Relaxed point defects in Cu2CdGeS4 (Pmn21)

Each is one defect in a periodic cell, named by the atoms that it adds and removes. Nearby atoms may have rearranged, and its site needn't be the most stable one. Unless it was free, the lattice is the bulk crystal's, which may come from another functional.

One interstitial H atom (Cd8Cu16Ge8HS32, charge +1), loosely relaxed in HSE06:
65
Lattice="7.6983 6.5358 -6.2931 7.6983 -6.5358 -6.2931 -7.6983 6.5358 -6.2931" pbc="T T T"
S 7.722 4.591 -16.731
S 5.62 7.522 -16.613
Cu 5.759 5.339 -15.833
S 3.862 1.874 -13.596
S 11.587 1.947 -13.562
S 3.87 8.547 -13.574
S 5.931 5.388 -13.533
S 1.798 5.515 -13.473
S 7.732 2.263 -13.258
Cd 3.82 4.197 -12.656
Cu 1.912 1.128 -12.638
Cu 5.809 1.137 -12.632
Cu 13.513 1.121 -12.624
Cu 9.659 1.166 -12.613
Ge 7.715 4.39 -12.635
Cu 1.964 7.678 -12.617
Cu 5.229 7.191 -12.448
S 7.709 -1.941 -10.418
S 0.022 4.61 -10.441
S 7.707 4.601 -10.426
S 2.121 0.987 -10.341
S 5.641 1.027 -10.338
S 9.793 1.023 -10.322
S -2.062 7.555 -10.339
S 2.103 7.568 -10.324
S 5.635 7.55 -10.291
S 3.88 -2.296 -10.092
S 11.529 -2.317 -10.114
S 3.856 4.231 -10.12
Cd 0.016 2.218 -9.717
Cu 1.953 -1.167 -9.482
Cu 5.781 -1.123 -9.474
Cu 9.643 -1.133 -9.468
Ge 3.871 2.091 -9.516
Ge 11.562 2.09 -9.519
Cd 7.712 2.25 -9.494
Cu -1.918 5.395 -9.5
Cu 1.959 5.403 -9.493
Cu 5.766 5.364 -9.469
Ge 3.857 8.641 -9.486
Cd 0.011 8.782 -9.504
S 3.871 1.937 -7.289
S 1.767 -1.066 -7.19
S 5.942 -1.019 -7.185
S -5.925 5.505 -7.194
S -1.752 5.503 -7.198
S 1.827 5.54 -7.188
S 5.957 5.502 -7.181
S 0.247 2.405 -7.079
S 7.712 -4.23 -6.968
S 7.733 2.279 -6.964
H -0.965 1.989 -6.659
Ge 7.714 -2.08 -6.376
Ge 7.72 4.416 -6.364
Cd 3.872 -2.243 -6.349
Cu 2.014 1.032 -6.312
Cu 5.812 1.141 -6.339
Cd -3.859 4.349 -6.314
Cd 3.901 4.28 -6.347
Ge 0.047 4.582 -6.332
S 2.091 0.994 -4.033
S 3.875 -2.306 -3.81
Cu 1.955 -1.17 -3.189
Ge 3.866 2.077 -3.228
Cd 0.048 2.232 -3.203

One interstitial H atom (Cd8Cu16Ge8HS32, atomic moments summing to 0.7 μB), loosely relaxed in HSE06:
65
Lattice="7.6983 6.5358 -6.2931 7.6983 -6.5358 -6.2931 -7.6983 6.5358 -6.2931" pbc="T T T"
S 7.672 4.612 -16.699
S 5.539 7.529 -16.648
Cu 5.729 5.386 -15.762
S 11.571 1.958 -13.568
S 3.83 1.916 -13.542
S 5.874 5.401 -13.467
S 3.81 8.506 -13.546
S 1.769 5.542 -13.403
S 7.682 2.281 -13.208
Cu 1.883 1.137 -12.618
Cu 5.77 1.13 -12.58
Cu 13.5 1.147 -12.641
Cu 9.633 1.224 -12.582
Cd 3.789 4.24 -12.596
Ge 7.664 4.412 -12.61
Cu 5.61 7.489 -12.564
Cu 1.873 7.718 -12.605
S -0.005 4.605 -10.389
S 7.689 4.631 -10.4
S 7.662 -1.82 -10.268
S 2.101 1.005 -10.317
S 5.598 1.051 -10.28
S 9.753 1.057 -10.295
S -2.1 7.588 -10.285
S 2.063 7.608 -10.316
S 5.614 7.571 -10.292
S 3.863 -2.276 -10.094
S 11.5 -2.281 -10.073
S 3.824 4.257 -10.07
Cd -0.026 2.186 -9.701
Cu 1.935 -1.165 -9.506
Ge 3.833 2.121 -9.482
Ge 11.525 2.115 -9.48
Cd 7.68 2.273 -9.47
Cu 5.742 5.402 -9.455
Cu 1.928 5.454 -9.465
Ge 3.839 8.659 -9.492
Cd -0.014 8.804 -9.452
Cu 5.71 -1.085 -9.377
Cu 9.624 -1.094 -9.401
Cu -1.931 5.424 -9.414
S 1.75 -1.109 -7.209
S -0.364 2.144 -7.201
S 3.82 2.055 -7.245
S 5.947 5.527 -7.17
S 1.846 5.657 -7.194
S 5.894 -0.978 -7.097
S -5.927 5.505 -7.143
S -1.731 5.535 -7.132
S 7.697 -4.199 -6.953
S 7.653 2.303 -6.935
H 0.84 1.756 -6.77
Cd 3.862 -2.276 -6.306
Ge 7.684 -2.057 -6.324
Cu 5.722 1.19 -6.276
Cd -3.793 4.336 -6.343
Cd 3.827 4.427 -6.312
Ge 7.695 4.441 -6.335
Ge 0.102 4.459 -6.275
Cu 2.459 0.699 -6.122
S 2.047 1.046 -3.962
S 3.858 -2.272 -3.775
Ge 3.837 2.123 -3.169
Cd -0.049 2.357 -3.208
Cu 1.934 -1.14 -3.141

One interstitial H atom (Cd8Cu16Ge8HS32, charge -1), loosely relaxed in HSE06:
65
Lattice="7.6983 6.5358 -6.2931 7.6983 -6.5358 -6.2931 -7.6983 6.5358 -6.2931" pbc="T T T"
S 7.607 4.38 -16.708
S 5.573 7.578 -16.603
Cu 5.768 5.406 -15.774
S 3.889 1.97 -13.554
S 11.557 1.955 -13.571
S 3.868 8.487 -13.565
S 1.805 5.497 -13.462
S 5.944 5.518 -13.478
S 7.714 2.311 -13.225
Cu 1.929 1.166 -12.827
Ge 7.72 4.465 -12.659
Cu 5.808 1.128 -12.575
Cu 9.629 1.149 -12.607
Cu 13.489 1.155 -12.604
Cu 1.946 7.662 -12.614
Cu 5.815 7.685 -12.634
Cd 3.882 4.307 -12.52
H 0.165 0.226 -11.138
S 1.342 0.733 -10.64
S 7.698 -1.903 -10.418
S 7.736 4.639 -10.439
S 0.046 4.673 -10.437
S 9.736 1.041 -10.308
S 5.66 1.057 -10.303
S -2.108 7.5 -10.28
S 2.119 7.555 -10.321
S 5.626 7.61 -10.331
S 3.829 -2.25 -10.075
S 11.543 -2.282 -10.088
S 3.954 4.281 -10.041
Cu 1.829 -1.225 -9.489
Cu 5.75 -1.074 -9.48
Cu 9.638 -1.128 -9.462
Ge 3.651 1.99 -9.545
Ge 11.503 2.086 -9.499
Cd 7.644 2.28 -9.507
Cu 2.037 5.37 -9.474
Cu 5.825 5.444 -9.451
Ge 3.858 8.667 -9.501
Cd -0.102 2.375 -9.429
Cu -1.924 5.326 -9.448
Cd -0.002 8.611 -9.449
S 1.788 -1.001 -7.198
S 5.946 -1.001 -7.17
S 3.953 1.988 -7.211
S -5.918 5.445 -7.202
S -1.753 5.502 -7.167
S 1.786 5.528 -7.173
S 5.975 5.526 -7.149
S 7.662 -4.197 -7.018
S 7.73 2.258 -6.971
S 0.054 2.314 -6.923
Cd 3.865 -2.22 -6.368
Ge 7.713 -2.077 -6.369
Cu 5.826 1.133 -6.269
Cu 2.032 1.158 -6.327
Cd -3.834 4.3 -6.322
Cd 3.877 4.291 -6.35
Ge 7.707 4.38 -6.349
Ge 0.028 4.461 -6.338
S 2.086 1.033 -4.008
S 3.864 -2.314 -3.826
Cd 0.01 2.282 -3.251
Cu 1.972 -1.152 -3.2
Ge 3.855 2.112 -3.195
